Relaxed structures: Rh3Mg on amorphous HfO2

The learned potential PET-MAD made the oxide and the electrode by melting and quenching. DFT then relaxed the atoms toward forces of 0.1 eV/Å.

A periodic stack of oxide and electrode (Hf42Mg19O84Rh56), relaxed in r2SCAN:
201
Lattice="10.5 0 0 0 10.5 0 0 0 25.8573" pbc="T T T"
Hf 7.172 7.379 0.108
Hf 1.307 1.251 0.313
Hf 6.016 4.252 0.308
O 7.869 5.47 0.354
Hf 0.163 8.082 0.391
Hf 4.854 0.25 0.586
Hf 8.125 0.898 0.992
O 9.946 1.677 1.002
O 1.204 9.828 0.988
O 5.548 2.29 1.087
O 1.738 7.392 1.524
O 8.944 9.557 1.47
O 9.922 4.415 1.553
O 2.397 4.948 1.848
O 4.04 9.47 1.905
O 6.434 0.154 2.084
O 9.807 6.99 2.107
O 7.158 7.375 2.08
O 1.588 2.141 2.176
O 6.396 4.472 2.319
O 8.03 2.346 2.499
Hf 8.183 5.473 2.465
Hf 10.072 2.802 2.833
Hf 0.958 5.764 2.844
Hf 2.392 8.905 2.804
Hf 6.021 2.519 3.063
Hf 8.567 8.456 3.154
O 4.343 1.16 3.365
O 1.783 0.093 3.797
Hf 2.675 2.239 3.828
O 9.323 4.503 3.864
O 4.414 3.552 4.049
O 1.276 3.905 4.01
O 1.591 7.257 4.044
Hf 5.488 10.04 3.975
O 8.213 6.619 4.189
O 10.164 9.018 4.323
O 9.556 1.667 4.465
O 3.89 8.771 4.451
O 7.276 9.173 4.466
O 6.523 1.341 4.717
Hf 0.33 0.297 5.191
O 7.088 4.033 5.317
O 1.666 1.897 5.595
Hf 5.049 4.393 5.744
Hf 8.716 5.377 5.71
Hf 0.544 7.677 5.764
O 0.259 5.658 5.862
Hf 7.963 2.138 5.978
O 5.203 6.399 6.06
O 5.559 9.681 6.168
O 9.524 3.436 6.323
Hf 1.168 3.831 6.296
O 8.679 0.228 6.415
O 3.126 4.27 6.409
Hf 4.189 8.034 6.404
O 8.966 7.481 6.451
O 0.777 9.517 6.635
O 2.325 7.352 6.718
Hf 7.639 9.022 6.673
O 5.307 2.793 6.985
Mg 5.126 0.772 7.313
Mg 3.743 3.322 8.157
Rh 9.024 3.849 8.302
Mg 2.103 6.589 8.519
Mg 0.373 9.63 8.499
Rh 2.355 0.984 8.592
Rh 8.375 0.061 8.747
Rh 6.982 2.38 8.736
Rh 1.191 3.816 8.944
Rh 3.72 9.194 8.999
Rh 6.244 9.045 9.183
Rh 8.613 7.861 9.324
Rh 5.132 6.542 9.449
Rh 7.439 5.574 9.595
Mg 10.31 1.698 9.688
Rh 4.745 1.005 9.844
Rh 10.081 5.601 9.789
Rh 3.158 5.007 10.217
Rh 0.606 7.918 10.346
Rh 2.756 2.404 10.602
Rh 8.419 3.402 10.798
Mg 5.464 3.584 10.753
Rh 3.15 7.6 10.922
Mg 7.128 0.74 10.989
Rh 9.484 9.793 11.056
Mg 2.043 10.295 11.052
Rh 6.653 7.691 11.371
Rh 4.841 9.582 11.514
Rh 0.506 3.52 11.561
Rh 1.307 5.951 11.914
Mg 9.224 7.052 11.852
Rh 7.13 5.176 12.109
Rh 4.755 5.986 12.1
Rh 9.547 1.544 12.323
Rh 4.448 1.723 12.518
Rh 3.074 3.964 12.55
Rh 1.351 8.367 12.795
Rh 1.667 1.628 13.016
Rh 7.868 9.488 13.104
Rh 9.193 4.303 13.272
Mg 7.248 2.437 13.373
Rh 5.333 8.184 13.597
Rh 3.234 9.851 13.598
Rh 10.367 10.134 13.841
Rh 5.801 0.214 13.944
Rh 5.161 4.036 13.914
Mg 2.985 6.51 13.963
Mg 7.665 6.872 13.979
Rh 1.166 4.141 14.106
Rh 0.003 6.512 14.159
Rh 10.222 2.047 14.938
Rh 3.447 2.361 15
Rh 7.38 4.455 15.23
Rh 5.479 6.265 15.239
Rh 8.089 0.466 15.27
Rh 9.157 8.5 15.342
Rh 1.805 0.521 15.403
Rh 1.43 8.412 15.495
Rh 5.928 2.334 15.803
Rh 3.869 8.287 15.804
Rh 9.88 4.625 15.918
Mg 6.558 8.823 16.001
Rh 4.37 0.175 16.109
Rh 1.801 5.627 16.134
Rh 3.95 4.456 16.281
Rh 8.392 2.628 16.606
Rh 7.934 6.542 16.579
Mg 1.384 3.004 16.737
Rh 10.389 7.041 16.988
Mg 10.212 10.468 16.976
Rh 5.435 6.902 17.6
Mg 6.901 0.743 17.716
Mg 6.273 4.354 17.664
Mg 4.048 2.197 17.954
Mg 2.764 7.282 17.964
O 0.219 10.199 18.911
O 2.492 1.881 19.333
O 7.293 4.574 19.341
Hf 7.675 6.625 19.325
Hf 0.054 8.135 19.287
O 8.488 8.567 19.303
O 2.087 8.368 19.451
O 9.895 6.194 19.617
O 7.254 1.021 19.674
O 5.712 7.005 19.748
O 9.873 3.403 19.828
Hf 2.051 10.45 19.764
O 4.953 2.506 19.871
Hf 8.055 2.906 20.096
O 4.046 10.023 20.249
Hf 0.504 4.825 20.518
O 2.558 4.998 20.456
O 6.443 9.384 20.791
Hf 5.5 0.791 20.898
Hf 3.242 3.043 20.929
Hf 8.44 9.834 20.899
Hf 4.805 8.227 21.032
O 10.168 8.482 21.306
O 9.332 1.136 21.355
O 7.944 6.588 21.467
O 1.258 3.044 21.617
O 1.584 0.173 21.67
O 7.476 3.567 21.93
O 2.891 7.971 22.141
O 4.101 1.649 22.222
O 0.652 5.919 22.24
O 6.907 0.834 22.392
Hf 2.747 5.915 22.408
O 4.876 6.394 22.368
Hf 0.262 1.67 22.563
Hf 6.91 5.527 22.712
O 3.417 4.013 22.814
O 8.389 9.096 22.79
O 5.09 9.124 22.882
Hf 9.552 7.373 23.04
Hf 2.033 9.429 23.363
Hf 7.532 2.327 23.743
O 9.519 2.812 23.718
O 8.699 5.481 23.715
Hf 6.798 9.767 23.782
O 6.688 7.333 23.87
O 6.006 3.765 23.998
Hf 4.216 2.552 24.144
O 0.629 8.298 24.096
O 1.064 0.65 24.16
Hf 4.583 7.585 24.315
O 2.946 6.322 24.371
O 5.611 1.101 24.551
O 8.065 0.544 24.848
O 3.345 9.148 24.793
O 8.918 7.88 25.116
O 1.102 3.391 25.34
Hf 9.605 4.335 25.291
O 0.377 5.968 25.483
O 4.008 3.989 25.573
O 5.941 9.103 25.578
O 3.292 1.374 25.661
O 7.804 3.069 25.662
Hf 2.236 4.985 25.793
O 5.387 6.292 25.774

A periodic stack of oxide and electrode (Hf42Mg19O84Rh56), relaxed in r2SCAN:
201
Lattice="10.5 0 0 0 10.5 0 0 0 25.0114" pbc="T T T"
O 9.306 0.014 0.118
Hf 2.568 1.668 0.118
O 3.118 3.68 0.112
O 1.201 5.821 0.308
O 8.094 3.232 0.512
Hf 6.102 2.703 0.631
Hf 5.492 6.768 0.737
Hf 5.116 10.133 0.689
O 1.066 8.361 0.82
O 3.906 8.451 0.903
O 6.592 8.63 0.996
O 3.66 6.002 1.084
O 9.145 8.062 1.219
O 9.511 5.161 1.333
O 4.359 1.601 1.411
O 1.74 0.436 1.485
Hf 10.018 3.219 1.543
Hf 10.326 9.834 1.725
O 7.122 6.018 1.765
Hf 0.157 6.73 1.966
O 1.522 3.059 2.072
O 5.27 3.987 2.161
Hf 3.28 4.307 2.232
O 9.939 1.395 2.36
O 6.794 2.03 2.605
Hf 7.585 7.999 2.749
O 5.202 10.069 2.69
O 8.455 9.917 2.812
O 1.935 7.448 2.985
O 5.338 7.483 3.105
Hf 3.649 8.681 3.132
Hf 1.748 1.313 3.394
Hf 6.92 4.317 3.397
O 9.306 7.176 3.542
O 8.851 3.404 3.618
O 0.717 5.255 3.557
Hf 8.322 1.188 3.712
Hf 5.028 1.418 3.691
O 3.344 2.695 3.746
O 0.612 9.983 3.705
O 3.529 5.27 3.961
O 3.288 0.071 4.07
O 7.093 5.917 4.52
O 5.752 3.382 4.677
O 7.266 8.462 4.691
O 6.559 0.676 4.812
Hf 1.979 6.494 4.79
O 0.65 2.021 4.85
Hf 0.088 3.913 5.006
O 3.518 7.838 4.976
Hf 5.537 7.158 5.271
O 8.973 0.633 5.601
Hf 3.908 3.837 5.594
Hf 8.768 7.027 5.568
O 0.516 7.679 5.589
Hf 0.193 9.76 5.673
O 1.89 4.582 5.84
O 4.054 1.808 6.037
O 9.427 5.18 5.951
O 4.79 5.554 6.235
O 5.293 9.026 6.339
Hf 7.263 9.912 6.276
O 9.088 8.825 6.582
O 1.865 10.201 6.567
Hf 3.834 10.443 6.743
O 7.047 7.277 6.819
Mg 8.971 1.691 7.556
Rh 9.828 4.176 7.809
Rh 1.844 4.046 7.994
Rh 3.927 2.231 8.215
Rh 8.11 6.091 8.224
Mg 5.859 8.083 8.243
Rh 4.331 5.587 8.273
Rh 0.9 0.215 8.44
Rh 6.213 0.687 8.354
Mg 9.922 8.294 8.385
Mg 6.201 3.385 8.598
Rh 2.183 6.241 9.228
Rh 8.383 10.158 9.281
Rh 3.787 10.173 9.355
Rh 10.447 2.439 9.671
Rh 8.285 4.168 9.848
Rh 1.658 8.638 9.82
Rh 6.174 5.823 9.981
Mg 10.077 6.066 10.19
Rh 4.146 7.659 10.175
Rh 7.933 7.723 10.22
Rh 2.432 1.738 10.295
Mg 3.916 4.024 10.445
Rh 6.097 9.612 10.404
Rh 1.393 4.261 10.57
Rh 5.106 1.594 10.686
Rh 7.833 1.696 10.738
Rh 10.493 0.122 10.788
Rh 6.385 3.752 11.573
Rh 10.341 8.186 11.743
Rh 1.987 6.545 11.763
Mg 9.582 3.657 11.932
Rh 8.274 9.773 11.895
Mg 2.29 10.055 11.882
Rh 7.894 5.795 12.041
Rh 4.782 5.854 12.125
Rh 6.413 7.964 12.389
Rh 0.962 1.928 12.482
Rh 4.916 10.229 12.602
Rh 3.754 8.091 12.73
Rh 3.515 1.893 12.781
Rh 8.92 1.561 13.123
Rh 6.298 1.8 13.112
Rh 10.279 5.857 13.118
Mg 2.132 4.246 13.21
Mg 0.043 10.172 13.714
Rh 1.313 7.844 13.896
Rh 7.69 3.79 13.959
Rh 4.932 3.9 13.95
Mg 8.666 7.764 13.989
Rh 6.992 9.951 14.108
Rh 6.485 6.075 14.312
Rh 3.574 6.156 14.356
Rh 2.951 9.944 14.495
Rh 10.245 3.475 14.573
Mg 5.064 8.483 15.023
Mg 1.927 1.821 15.107
Mg 4.87 1.287 15.249
Rh 1.043 5.71 15.317
Rh 7.63 1.571 15.414
Rh 8.845 5.485 15.518
Rh 8.828 9.763 15.827
Rh 3.121 4.099 15.857
Rh 2.545 7.708 16.134
Rh 0.914 9.773 16.123
Rh 10.132 1.472 16.195
Mg 6.335 3.912 16.346
Rh 7.204 7.516 16.342
Rh 4.913 6.29 16.458
Mg 10.219 7.528 16.812
Rh 6.402 10.163 16.757
Rh 0.647 3.822 16.966
Mg 3.562 9.746 17.292
Mg 2.88 5.677 17.886
Mg 8.972 10.438 18.18
O 2.727 0.763 18.25
O 6.674 4.276 18.26
Hf 7.868 6.002 18.499
O 6.949 7.768 18.53
Hf 0.973 1.756 18.557
O 9.723 6.937 18.645
O 5.001 9.866 18.758
O 1.296 3.721 19.104
O 9.685 1.384 19.416
Hf 4.023 0.855 19.749
O 4.282 2.852 19.703
Hf 0.423 5.664 19.66
O 9.095 4.869 19.914
O 2.575 5.792 19.944
Hf 6.381 8.937 19.974
O 8.432 9.686 19.96
Hf 5.951 3.999 20.077
O 6.652 5.827 20.342
O 2.531 9.173 20.476
O 2.07 1.622 20.594
O 6.324 0.458 20.84
Hf 2.585 3.653 20.831
Hf 8.369 1.078 20.902
O 7.4 2.909 20.863
O 0.575 7.254 21.003
O 4.894 7.784 21.067
Hf 2.858 7.411 21.314
Hf 9.592 8.547 21.433
O 0.653 4.492 21.549
O 7.578 7.99 21.536
O 4.51 4.635 21.563
O 4.035 0.551 21.755
Hf 8.905 4.205 21.771
O 10.493 10.371 21.778
Hf 2.17 10.367 22.07
O 9.483 2.369 22.193
Hf 6.269 6.697 22.274
O 7.283 4.94 22.733
O 8.06 0.272 22.819
O 2.581 3.252 22.808
Hf 5.721 0.675 22.918
O 2.45 8.538 23.026
O 2.469 5.936 23.079
O 9.475 8.359 23.332
Hf 9.988 1.021 23.569
O 5.395 2.64 23.609
Hf 4.307 4.444 23.575
O 9.634 4.994 23.565
O 5.95 9.307 23.601
Hf 1.108 4.539 23.671
O 4.753 6.581 23.737
O 1.41 0.641 23.771
O 3.905 0.425 24.233
O 7.26 7.029 24.202
Hf 7.917 9.06 24.368
O 0.34 2.725 24.709
Hf 8.028 5.24 24.847
Hf 2.48 7.361 24.785
O 5.94 4.727 24.917
O 6.595 0.809 24.988

A periodic stack of oxide and electrode (Hf42Mg19O84Rh56), relaxed in r2SCAN:
201
Lattice="10.5 0 0 0 10.5 0 0 0 25.2007" pbc="T T T"
O 5.622 3.883 0.023
O 6.867 5.946 0.44
O 3.227 7.71 0.436
Hf 4.783 5.956 0.538
Hf 1.193 1.239 0.596
O 9.368 0.907 0.779
O 9.479 7.548 0.752
O 7.484 9.326 0.762
Hf 7.815 4.122 0.857
Hf 3.965 2.971 0.958
O 5.474 1.327 1.182
Hf 1.141 7.407 1.222
O 0.61 9.47 1.165
O 1.894 3.2 1.387
Hf 7.597 7.483 1.52
O 2.721 0.192 1.574
O 0.891 5.494 1.705
Hf 4.139 9.34 1.687
O 9.507 3.498 2.027
O 4.308 4.814 2.119
O 5.529 7.55 2.112
O 7.319 2.788 2.517
O 0.648 1.391 2.615
Hf 9.081 1.439 2.725
O 7.368 5.478 2.794
O 4.031 2.444 2.932
O 2.749 8.391 2.918
O 7.437 0.274 3.091
Hf 0.68 3.975 3.088
Hf 1.17 10.015 3.239
Hf 5.832 1.581 3.289
O 0.513 7.773 3.359
O 4.732 10.231 3.4
O 8.075 7.926 3.489
O 2.123 5.322 3.873
O 9.761 10.175 3.881
Hf 3.785 4.131 4.084
Hf 6.176 6.82 4.117
Hf 7.918 4.101 4.277
O 9.818 5.082 4.292
O 1.936 2.983 4.385
O 9.227 2.486 4.533
O 5.841 3.409 4.512
Hf 2.425 7.146 4.52
O 4.399 6.12 4.658
Hf 9.69 7.035 4.733
Hf 7.827 9.715 4.778
O 2.275 0.195 4.851
O 6.047 8.586 5.098
O 6.154 0.831 5.283
O 7.496 5.92 5.353
Hf 4.393 9.902 5.361
O 0.896 7.163 5.829
O 3.302 8.347 5.93
Hf 2.286 1.958 6.017
O 3.822 3.397 6.038
O 8.726 8.166 6.113
O 8.604 0.223 6.302
O 7.587 3.309 6.272
O 4.045 0.954 6.599
Hf 5.613 2.503 6.562
Hf 9.129 2.037 6.686
O 0.577 2.523 6.892
Mg 7.674 6.765 7.266
Mg 1.859 8.121 7.378
Mg 8.918 9.433 7.78
Mg 4.639 5.749 8.031
Rh 7.21 4.225 8.156
Rh 3.938 1.209 8.669
Mg 0.465 3.542 8.688
Rh 6.124 8.487 8.792
Rh 0.234 0.605 8.999
Rh 2.067 6.041 9.012
Rh 3.127 3.645 9.06
Rh 6.365 0.48 9.248
Rh 8.306 2.024 9.171
Rh 2.515 9.793 9.541
Rh 0.302 8.443 9.552
Mg 5.592 3.129 9.762
Rh 10.107 5.907 9.786
Rh 3.967 7.834 9.84
Rh 6.497 6.002 9.855
Rh 8.341 7.748 9.872
Rh 2.174 1.752 10.513
Rh 8.315 4.181 10.634
Rh 8.857 10.246 10.601
Rh 3.9 5.451 10.707
Rh 4.462 0.409 11.046
Rh 10.066 2.224 10.982
Rh 1.408 4.279 11.063
Rh 6.539 9.224 11.219
Rh 1.561 7.054 11.31
Rh 0.898 10.291 11.475
Mg 6.965 1.496 11.815
Rh 3.882 3.079 11.859
Rh 6.075 4.557 11.995
Rh 9.833 8.226 12.136
Rh 7.533 6.907 12.216
Rh 3.073 8.981 12.159
Rh 9.84 5.583 12.345
Rh 5.01 7.147 12.252
Rh 8.883 3.193 13.045
Rh 9.583 0.651 13.072
Mg 1.146 2.42 13.131
Mg 2.826 5.327 13.059
Rh 5.287 9.618 13.394
Mg 3.554 1.054 13.478
Rh 7.849 9.393 13.54
Rh 1.062 7.19 13.869
Rh 1.31 9.85 13.888
Rh 5.438 3.012 14.017
Rh 7.493 5.016 14.107
Rh 3.64 7.697 14.405
Rh 0.562 4.621 14.452
Rh 5.046 5.506 14.482
Mg 7.474 1.373 14.58
Mg 9.041 7.198 14.562
Rh 6.376 7.633 14.709
Rh 2.966 3.353 14.886
Rh 9.881 2.21 15.29
Rh 3.692 9.989 15.489
Rh 9.806 9.994 15.496
Rh 1.762 1.129 15.699
Rh 2.405 5.906 15.76
Rh 6.209 9.987 15.777
Rh 9.113 4.566 15.958
Rh 6.802 3.4 16.184
Rh 1.651 8.573 16.164
Mg 4.645 1.617 16.598
Rh 6.916 6.011 16.593
Rh 1.153 3.67 16.722
Mg 4.496 4.513 16.753
Mg 0.061 6.5 16.868
Mg 4.719 7.962 16.996
Mg 8.097 8.604 17.118
Rh 7.441 1.107 17.179
Mg 10.135 1.141 17.64
Mg 8.745 3.703 18.274
O 4.389 1.961 18.559
O 4.11 5.138 18.577
Hf 2.119 5.215 18.608
Hf 1.169 8.988 18.627
O 0.661 6.812 18.813
O 9.295 8.87 18.793
O 0.806 0.458 19.029
O 5.246 7.934 19.025
O 8.528 1.583 19.089
Hf 5.879 5.939 19.13
O 1.711 3.242 19.18
Hf 6.271 1.98 19.416
O 6.941 3.963 19.38
Hf 2.635 1.382 19.501
O 2.969 9.67 19.464
O 9.77 4.533 19.829
O 6.605 0.008 20.048
Hf 9.517 7.089 20.192
Hf 8.645 10.18 20.232
Hf 4.865 9.477 20.264
O 7.554 6.215 20.396
O 2.207 5.279 20.674
O 0.416 8.557 20.717
O 4.247 0.942 20.87
Hf 0.859 3.769 21.144
Hf 8.154 4.27 21.11
O 5.018 5.992 21.123
O 8.113 8.455 21.143
O 1.892 1.955 21.413
O 6.998 2.585 21.509
O 9.816 0.417 21.717
O 9.699 6.019 21.91
O 5.23 8.678 22.048
O 9.619 3.17 22.088
Hf 6.626 7.064 22.184
Hf 3.352 5.518 22.358
Hf 0.806 9.63 22.355
O 4.249 3.53 22.541
O 2.561 7.351 22.6
Hf 3.478 1.582 22.732
O 7.132 5.003 22.724
O 1.591 4.403 22.921
O 2.776 10.067 22.892
Hf 6.124 3.283 23.232
O 5.406 1.319 23.458
Hf 9.395 1.734 23.504
O 10.267 8.481 23.527
Hf 3.837 8.411 23.62
O 4.933 6.629 23.689
O 7.767 7.52 23.731
O 8.145 0.094 23.782
Hf 9.504 6.544 23.827
O 0.387 0.324 24.049
O 7.706 2.592 24.519
O 0.275 2.708 24.608
O 0.934 6.502 24.622
O 2.936 1.873 24.676
Hf 6.471 0.39 24.903
O 3.243 4.824 24.914
O 9.323 4.875 24.928
Hf 1.181 4.484 25.005
O 4.987 9.517 24.991
Hf 9.385 9.526 25.094

A periodic stack of oxide and electrode (Hf42Mg19O84Rh56), relaxed in r2SCAN:
201
Lattice="10.5 0 0 0 10.5 0 0 0 25.1424" pbc="T T T"
Hf 9.003 8.789 0.049
Hf 3.318 8.957 0.028
O 7.293 7.934 0.22
Hf 5.663 6.694 0.399
O 1.568 10.142 0.583
O 1.574 4.857 0.812
O 10.186 7.343 0.95
O 4.055 0.178 1.006
O 4.6 3.008 0.988
O 2.427 7.416 0.965
O 2.022 2.239 1.17
O 6.964 5.26 1.159
O 6.584 0.64 1.359
O 4.768 8.323 1.521
O 10.151 1.792 1.559
O 9.493 4.614 1.581
O 4.528 5.773 1.943
O 9.367 9.548 1.948
Hf 0.664 3.543 2.151
Hf 2.349 0.545 2.315
Hf 8.441 0.91 2.321
Hf 5.682 4 2.389
O 7.474 2.991 2.589
Hf 5.399 9.946 2.756
Hf 3.399 7.221 2.912
Hf 0.045 7.935 2.861
O 1.827 9.184 3.172
O 4.054 0.807 3.436
Hf 8.436 4.794 3.448
O 1.437 6.515 3.369
O 2.117 3.723 3.554
O 7.227 10.066 3.585
O 9.181 6.665 3.698
O 9.994 3.549 3.866
O 6.487 5.262 3.881
O 4.692 8.534 4.033
O 9.235 0.97 4.111
O 4.885 3.272 4.052
O 1.623 1.119 4.224
O 3.619 6.087 4.523
Hf 3.25 2.383 4.809
O 10.146 8.742 4.771
Hf 1.873 5.138 5.045
Hf 1.25 9.852 5.252
Hf 5.159 5.033 5.423
Hf 8.173 10.161 5.428
O 8.606 4.93 5.547
Hf 9.852 2.335 5.583
O 3.398 4.103 5.943
Hf 9.378 6.81 5.883
O 2.857 8.93 5.907
O 6.133 10.252 5.921
O 0.967 3.41 6.093
O 0.809 6.454 6.125
O 7.936 1.659 6.193
Hf 4.813 8.719 6.249
O 10.308 0.401 6.288
O 8.101 8.315 6.319
O 3.919 1.418 6.397
O 5.32 6.763 6.481
O 6.068 3.71 6.663
Hf 5.942 1.615 6.876
Mg 7.809 4.428 7.298
Mg 0.538 3.786 8.018
Rh 2.354 8.991 7.96
Mg 3.02 1.143 8.24
Rh 8.739 2.214 8.228
Rh 1.557 6.462 8.182
Mg 10.389 10.376 8.197
Mg 7.79 7.992 8.308
Mg 4.624 6.497 8.359
Rh 9.38 5.937 8.746
Rh 5.292 3.653 8.829
Rh 5.036 9.07 8.987
Rh 2.825 4.397 9.221
Rh 7.709 10.456 9.15
Rh 5.474 1.079 9.258
Rh 7.141 5.03 9.836
Rh 0.248 7.98 9.903
Rh 1.349 2.314 10.193
Rh 2.932 7.968 10.234
Rh 9.506 3.687 10.329
Rh 1.454 10.242 10.262
Rh 0.761 5.473 10.401
Rh 9.625 1.065 10.467
Rh 6.371 7.456 10.45
Mg 7.188 2.365 10.565
Rh 3.97 2.511 10.649
Mg 4.463 5.377 10.875
Rh 3.823 10.449 10.892
Rh 8.879 9.151 11.094
Mg 8.863 6.356 11.378
Rh 6.334 9.962 11.352
Rh 2.193 3.971 11.905
Rh 2.265 6.504 12.103
Rh 5.476 3.162 12.438
Rh 6.425 5.659 12.473
Mg 4.734 7.916 12.526
Rh 2.377 1.319 12.649
Rh 10.488 2.579 12.613
Rh 0.14 10.456 12.618
Rh 8.223 0.774 12.668
Rh 2.411 9.072 12.664
Rh 0.085 7.896 12.821
Rh 7.396 8.04 12.841
Mg 8.147 3.657 12.91
Rh 0.115 5.286 13.052
Rh 4.7 0.245 13.232
Rh 3.997 5.118 13.494
Rh 6.613 1.591 14.261
Rh 8.266 5.997 14.258
Mg 1.802 3.451 14.411
Rh 8.919 9.299 14.432
Rh 4.195 2.521 14.458
Rh 2.254 6.964 14.585
Rh 6.285 9.475 14.745
Rh 6.213 4.241 14.769
Rh 5.745 6.815 14.838
Rh 1.02 9.376 14.898
Rh 10.122 1.129 14.969
Rh 9.86 3.829 15.028
Mg 3.743 9.027 15.137
Rh 2.364 0.958 15.32
Rh 10.26 7.052 15.273
Rh 7.971 2.705 16.031
Rh 3.753 5.396 15.992
Rh 1.264 5.157 16.215
Rh 7.901 0.258 16.256
Rh 7.732 7.764 16.265
Mg 5.12 0.911 16.544
Rh 3.17 3.03 16.733
Mg 8.838 5.374 16.846
Mg 9.837 9.07 16.997
Mg 0.386 2.488 17.265
Mg 2.363 7.401 17.336
Mg 5.828 3.978 17.429
Rh 5.511 6.63 17.353
O 0.6 8.086 18.231
O 3.217 8.942 18.507
O 4.934 0.736 18.724
O 1.242 1.248 18.806
O 3.877 3.715 18.811
O 9.099 5.696 18.814
Hf 3.191 1.862 19.044
O 9.856 3.088 19.014
Hf 7.418 7.06 19.066
O 6.706 3.527 19.206
O 7.013 9.018 19.217
Hf 1.436 9.677 19.195
O 2.166 6.099 19.498
O 5.34 7.14 19.463
Hf 4.024 5.533 19.571
Hf 4.95 9.189 19.552
O 9.983 10.161 19.622
Hf 0.281 6.698 19.74
O 8.037 1.241 19.916
Hf 8.424 4.13 20.036
Hf 6.152 1.822 20.19
Hf 10.173 1.625 20.298
O 9.071 7.774 20.475
O 2.604 0.177 20.667
Hf 8.261 9.711 20.689
O 1.22 8.321 20.772
O 4.187 2.157 20.887
O 7.471 5.732 20.874
O 6.074 10.391 21.049
O 1.321 2.634 21.321
O 4.616 5.048 21.403
O 10.221 5.521 21.369
O 4.22 8.623 21.401
O 9.229 3.079 21.644
O 9.199 0.457 21.996
O 6.718 2.743 21.956
Hf 2.339 9.17 22.145
O 7.429 8.416 22.314
Hf 2.873 1.656 22.356
Hf 8.641 6.669 22.398
Hf 0.406 3.974 22.717
Hf 5.643 4.305 22.833
Hf 5.668 9.302 22.778
O 1.361 0.284 23.023
Hf 8.199 1.696 23.182
O 3.866 10.414 23.401
O 1.903 5.168 23.455
O 4.32 2.712 23.553
O 7.228 5.506 23.561
O 9.876 7.854 23.587
O 6.559 0.426 23.675
O 2.099 8.037 23.727
O 1.77 2.674 23.855
O 9.774 5.367 23.923
O 9.707 2.823 24.115
O 4.859 8.025 24.125
O 4.637 5.202 24.424
O 9.191 0.307 24.641
O 7.034 2.871 24.623
Hf 1.007 6.591 24.705
Hf 0.576 1.169 24.828
Hf 3.063 3.936 24.958
Hf 5.416 1.439 25.061
Hf 8.349 4.413 25.081
